Relaxed surfaces of NiPtCl2S2 (R-3m)

Miller indices refer to the conventional cell with roughly a = 3.5 Å, c = 33.8 Å. A slab's termination, or an adsorbate's site, needn't be the most stable one. Unless it was free, the lattice is the bulk crystal's, which may come from another functional.

A (0001) slab (2 Cl, 1 Ni, 1 Pt and 2 S atoms, net moment 2 μB), relaxed in r2SCAN+rVV10 with the first 2 atoms held:
6
Lattice="3.5 0 0 -1.75 3.0311 0 0 0 22.4144" pbc="T T F"
Cl 0 2.021 9.709
S 1.75 1.01 12.789
Cl 0 0 7.106
Ni 1.75 1.01 8.409
Pt 0 2.021 14.045
S 0 0 15.305

A (1 0 -1 16) slab (14 Cl, 7 Ni, 7 Pt and 14 S atoms, net moment 14 μB), relaxed in r2SCAN+rVV10:
42
Lattice="3.5 0 0 0 19.7088 0 0 0 27.9112" pbc="T T F"
S 0 16.52 7.323
Cl 0 6.998 7.423
Pt 1.75 17.012 8.731
Ni 1.75 7.448 8.852
Cl 1.75 9.778 8.894
S 1.75 19.336 8.862
S 0 17.167 10.348
Pt 0 19.559 10.445
Cl 0 7.456 10.531
Ni 0 9.85 10.54
S 0 2.256 10.564
Cl 0 12.238 10.592
S 1.75 0.004 12.049
Pt 1.75 2.379 12.183
Cl 1.75 9.918 12.181
Ni 1.75 12.297 12.24
S 1.75 4.764 12.341
Cl 1.75 14.674 12.313
S 0 2.501 13.79
Cl 0 12.354 13.882
Pt 0 4.882 13.956
Ni 0 14.736 13.956
Cl 0 17.119 14.029
S 0 7.263 14.121
S 1.75 5 15.57
Cl 1.75 14.798 15.598
Pt 1.75 7.385 15.728
Ni 1.75 17.176 15.671
Cl 1.75 19.555 15.73
S 1.75 9.76 15.862
S 0 7.508 17.347
Cl 0 17.235 17.319
Cl 0 2.308 17.38
Ni 0 19.623 17.371
Pt 0 9.914 17.466
S 0 12.306 17.563
S 1.75 10.137 19.05
Cl 1.75 19.695 19.017
Ni 1.75 2.316 19.059
Pt 1.75 12.461 19.18
Cl 0 2.766 20.488
S 0 12.953 20.588

A (0 1 -1 11) slab (20 Cl, 10 Ni, 10 Pt and 20 S atoms, net moment 20 μB), relaxed in r2SCAN+rVV10:
60
Lattice="3.5 0 0 0 31.6621 0 0 0 25.3397" pbc="T T F"
S 0 3.271 7.094
S 0 6.378 7.226
Pt 1.75 4.884 7.328
Cl 0 9.997 8.251
Cl 1.75 25.815 8.261
Cl 0 13.138 8.512
Cl 1.75 28.956 8.498
Ni 1.75 11.634 8.616
Ni 0 27.452 8.62
S 1.75 1.043 9.24
S 0 16.923 9.271
S 0 20.031 9.333
Pt 0 2.653 9.418
S 1.75 4.242 9.549
Pt 1.75 18.54 9.473
Cl 1.75 7.834 10.338
Cl 0 23.674 10.342
Ni 0 9.452 10.583
Ni 1.75 25.28 10.607
Cl 1.75 11.076 10.869
Cl 0 26.918 10.878
S 0 30.516 11.4
S 1.75 14.734 11.456
Pt 1.75 0.459 11.563
Pt 0 16.342 11.605
S 0 2.062 11.734
S 1.75 17.932 11.703
Cl 0 5.696 12.418
Cl 1.75 21.528 12.41
Ni 1.75 7.319 12.67
Ni 0 23.15 12.67
Cl 0 8.942 12.922
Cl 1.75 24.773 12.93
S 0 12.576 13.605
S 1.75 28.368 13.637
Pt 0 29.959 13.734
Pt 1.75 14.179 13.777
S 0 15.784 13.94
S 1.75 31.566 13.883
Cl 1.75 3.563 14.471
Cl 0 19.383 14.462
Ni 1.75 21.02 14.732
Ni 0 5.186 14.756
Cl 1.75 6.804 15.002
Cl 0 22.626 14.998
S 1.75 10.396 15.791
Pt 0 11.985 15.922
Pt 1.75 27.761 15.867
S 0 26.269 16.006
S 1.75 13.595 16.099
S 0 29.377 16.069
Ni 1.75 3.005 16.724
Ni 0 18.849 16.72
Cl 0 1.5 16.827
Cl 1.75 17.345 16.842
Cl 0 4.641 17.089
Cl 1.75 20.485 17.079
Pt 1.75 9.755 18.012
S 0 8.26 18.114
S 0 11.368 18.245

A (1 0 -1 10) slab (10 Cl, 5 Ni, 5 Pt and 10 S atoms, net moment 10 μB), relaxed in r2SCAN+rVV10:
30
Lattice="3.5 0 0 0 15.1388 0 0 0 26.4887" pbc="T T F"
S 1.75 1.268 7.217
Cl 0 9.171 7.279
Pt 0 1.414 8.701
Ni 1.75 9.248 8.774
S 0 3.641 9.381
Cl 1.75 11.493 9.392
S 1.75 1.18 10.31
Cl 0 8.829 10.405
Pt 1.75 3.481 10.973
Ni 0 11.146 11.007
S 1.75 5.788 11.644
Cl 0 13.441 11.634
S 0 3.258 12.57
Cl 1.75 10.818 12.615
Pt 0 5.546 13.244
Ni 1.75 13.116 13.244
Cl 1.75 0.275 13.873
S 0 7.835 13.919
S 1.75 5.305 14.845
Cl 0 12.791 14.855
Pt 1.75 7.612 15.516
Ni 0 15.085 15.482
Cl 0 2.263 16.083
S 1.75 9.913 16.179
S 0 7.452 17.107
Cl 1.75 14.739 17.097
Ni 1.75 1.845 17.715
Pt 0 9.678 17.787
Cl 0 1.922 19.209
S 1.75 9.824 19.271
